Relaxed crystal structures

MgSi12O24 (P1), no spin, relaxed in r2SCAN:
{"group": "P1", "cell": {"a": 7.577, "b": 7.398, "c": 9.236, "alpha": 88.04, "beta": 83.98, "gamma": 86.71}, "sites": [["Mg", "1a", 0.389, 0.4602, 0.0722], ["Si", "1a", 0.0293, 0.0473, -0.0317], ["Si", "1a", 0.4204, 0.551, 0.7364], ["Si", "1a", 0.9404, 0.9687, 0.5273], ["Si", "1a", 0.6235, 0.4927, 0.2478], ["Si", "1a", 0.0693, 0.6154, 0.943], ["Si", "1a", 0.8211, 0.6337, 0.6996], ["Si", "1a", 0.869, 0.3481, 0.4564], ["Si", "1a", 0.1289, 0.3062, 0.1745], ["Si", "1a", 0.6874, 0.8728, 0.2981], ["Si", "1a", 0.3558, 0.8781, 0.5436], ["Si", "1a", 0.3836, 0.1475, 0.789], ["Si", "1a", 0.662, 0.1554, 0.0293], ["O", "1a", 0.0422, 0.3392, 0.3424], ["O", "1a", 0.027, 0.4846, 0.0809], ["O", "1a", 0.9572, 0.5615, 0.8142], ["O", "1a", 0.86, 0.5274, 0.5514], ["O", "1a", 0.4996, 0.142, 0.9278], ["O", "1a", 0.6526, 1.0085, 0.1612], ["O", "1a", 0.5058, 0.8871, 0.4081], ["O", "1a", 0.4278, -0.0095, 0.6729], ["O", "1a", 0.1572, 0.9446, 0.5081], ["O", "1a", 0.7427, 0.6707, 0.2393], ["O", "1a", 0.8381, 0.1185, 0.9188], ["O", "1a", 0.416, 0.3397, 0.7034], ["O", "1a", 0.6165, 0.6049, 0.7701], ["O", "1a", 0.0465, 0.8285, -0.0284], ["O", "1a", 0.425, 0.5661, 0.2492], ["O", "1a", 0.8776, 0.175, 0.5677], ["O", "1a", 0.0359, 0.1207, 0.1289], ["O", "1a", 0.2908, 0.5796, 0.8923], ["O", "1a", 0.8559, 0.8437, 0.662], ["O", "1a", 0.6894, 0.354, 0.3733], ["O", "1a", 0.6451, 0.3636, 0.092], ["O", "1a", 0.8552, 0.9255, 0.38], ["O", "1a", 0.3442, 0.6708, 0.608], ["O", "1a", 0.1782, 0.1331, 0.852]]}

MgSi12O24 (P1), no spin, relaxed in r2SCAN:
{"group": "P1", "cell": {"a": 7.682, "b": 7.409, "c": 8.648, "alpha": 88.78, "beta": 92.87, "gamma": 91.6}, "sites": [["Mg", "1a", 0.6407, 0.5576, -0.0369], ["Si", "1a", 0.0568, 0.0816, -0.0259], ["Si", "1a", 0.3833, 0.5955, 0.7828], ["Si", "1a", 0.9303, 0.9006, 0.5154], ["Si", "1a", 0.587, 0.409, 0.2629], ["Si", "1a", 0.0873, 0.6801, 0.986], ["Si", "1a", 0.8488, 0.5771, 0.7257], ["Si", "1a", 0.913, 0.3167, 0.4835], ["Si", "1a", 0.1888, 0.3716, 0.2202], ["Si", "1a", 0.6164, 0.8308, 0.27], ["Si", "1a", 0.3332, 0.8768, 0.5126], ["Si", "1a", 0.344, 0.1766, 0.7501], ["Si", "1a", 0.6588, 0.1283, 0.0021], ["O", "1a", 0.054, 0.3443, 0.3535], ["O", "1a", 0.1624, 0.5643, 0.1335], ["O", "1a", 0.8989, 0.5911, 0.9209], ["O", "1a", 0.9656, 0.4557, 0.619], ["O", "1a", 0.509, 0.1264, 0.8686], ["O", "1a", 0.6313, 0.9565, 0.1165], ["O", "1a", 0.4423, 0.8763, 0.3541], ["O", "1a", 0.3704, 0.072, 0.5909], ["O", "1a", 0.1251, 0.8587, 0.4664], ["O", "1a", 0.6106, 0.6215, 0.2052], ["O", "1a", 0.8541, 0.1365, 0.9416], ["O", "1a", 0.3215, 0.3876, 0.7247], ["O", "1a", 0.6628, 0.4877, 0.7395], ["O", "1a", 0.0558, 0.8796, 0.0478], ["O", "1a", 0.3874, 0.3626, 0.2944], ["O", "1a", 0.911, 0.1124, 0.5481], ["O", "1a", 0.156, 0.2128, 0.0981], ["O", "1a", 0.193, 0.681, 0.8331], ["O", "1a", 0.8703, 0.7862, 0.6652], ["O", "1a", 0.7201, 0.3562, 0.4021], ["O", "1a", 0.6409, 0.3174, 0.0999], ["O", "1a", 0.7947, 0.8482, 0.3725], ["O", "1a", 0.402, 0.7109, 0.6162], ["O", "1a", 0.1647, 0.0917, 0.8201]]}

MgSi24O48 (P1), no spin, relaxed in r2SCAN:
{"group": "P1", "cell": {"a": 10.563, "b": 10.694, "c": 11.286, "alpha": 117.8, "beta": 62.26, "gamma": 91.12}, "sites": [["Mg", "1a", 0.129, 0.4209, 0.9481], ["Si", "1a", 0.0705, 0.0129, 1.0174], ["Si", "1a", 0.5948, 0.4721, -0.029], ["Si", "1a", 0.0905, 0.4875, 0.7777], ["Si", "1a", 0.6209, 0.9611, 0.7391], ["Si", "1a", 0.6675, 0.2508, 0.51], ["Si", "1a", 0.1516, 0.754, 0.5232], ["Si", "1a", 0.878, 0.5317, 0.2534], ["Si", "1a", 0.3705, 0.0426, 0.2629], ["Si", "1a", 0.3914, 0.2699, 0.9999], ["Si", "1a", 0.8838, 0.7903, 0.9936], ["Si", "1a", 0.3747, 0.205, 0.7132], ["Si", "1a", 0.8308, 0.7905, 0.7686], ["Si", "1a", 0.3803, 0.9326, 0.4744], ["Si", "1a", 0.8568, 0.4753, 0.5149], ["Si", "1a", 0.6743, 0.6816, 0.2113], ["Si", "1a", 0.1449, 0.229, 0.2672], ["Si", "1a", 0.0987, 0.7275, 0.2558], ["Si", "1a", 0.5831, 0.2483, 0.2716], ["Si", "1a", 0.3314, 0.5284, 0.5187], ["Si", "1a", 0.8609, 0.0195, 0.4845], ["Si", "1a", 0.8949, 0.2639, 0.7385], ["Si", "1a", 0.3872, 0.7832, 0.7685], ["Si", "1a", 0.8932, 0.2219, -0.0002], ["Si", "1a", 0.4077, 0.7226, 0.0051], ["O", "1a", 0.5117, 0.7866, 0.3359], ["O", "1a", 0.0192, 0.3716, 0.4252], ["O", "1a", 0.7852, 0.7615, 0.1341], ["O", "1a", 0.2694, 0.2803, 0.1592], ["O", "1a", 0.3127, 0.2722, 0.9049], ["O", "1a", 0.7791, 0.8416, 0.9471], ["O", "1a", 0.4322, 0.0284, 0.5975], ["O", "1a", 0.8265, 0.6239, 0.6685], ["O", "1a", 0.9023, 0.2139, 0.8515], ["O", "1a", 0.4179, 0.7108, 0.8537], ["O", "1a", 0.2506, 0.6935, 0.1015], ["O", "1a", 0.7295, 0.227, 0.1174], ["O", "1a", 0.9859, 0.875, 0.326], ["O", "1a", 0.4806, 0.4092, 0.36], ["O", "1a", 0.9412, 0.1147, 0.575], ["O", "1a", 0.381, 0.6577, 0.6233], ["O", "1a", 0.2444, 0.6016, 0.4706], ["O", "1a", 0.791, 0.1089, 0.4382], ["O", "1a", 0.0301, 0.587, 0.1912], ["O", "1a", 0.4992, 0.1247, 0.2201], ["O", "1a", 0.017, 0.094, 0.9514], ["O", "1a", 0.5388, 0.5991, 0.9537], ["O", "1a", 0.9906, 0.3767, 0.7186], ["O", "1a", 0.5212, 0.8514, 0.7013], ["O", "1a", 0.2293, 0.2627, 0.7296], ["O", "1a", 0.7153, 0.9027, 0.7875], ["O", "1a", 0.4555, 0.412, 0.0468], ["O", "1a", 0.958, 0.9177, 0.0614], ["O", "1a", 0.7383, 0.6342, 0.2946], ["O", "1a", 0.2198, 0.1358, 0.3071], ["O", "1a", 0.2358, 0.8822, 0.556], ["O", "1a", 0.729, 0.3943, 0.5627], ["O", "1a", 0.6649, 0.5355, 0.0815], ["O", "1a", 0.0658, 0.1336, 0.1748], ["O", "1a", 0.0046, 0.651, 0.8315], ["O", "1a", 0.52, 0.1217, 0.8857], ["O", "1a", 0.5165, 0.2729, 0.6608], ["O", "1a", -0.0063, 0.8117, 0.6805], ["O", "1a", 0.3487, 0.0194, 0.4019], ["O", "1a", 0.8457, 0.5163, 0.3971], ["O", "1a", 0.9371, 0.375, 0.0891], ["O", "1a", 0.4177, 0.883, 0.1106], ["O", "1a", 0.6349, 0.2285, 0.3766], ["O", "1a", 0.1253, 0.7252, 0.3828], ["O", "1a", 0.2373, 0.4478, 0.6058], ["O", "1a", 0.7311, 0.9675, 0.5859], ["O", "1a", 0.723, 0.3369, 0.8073], ["O", "1a", 0.2368, 0.9129, 0.889]]}
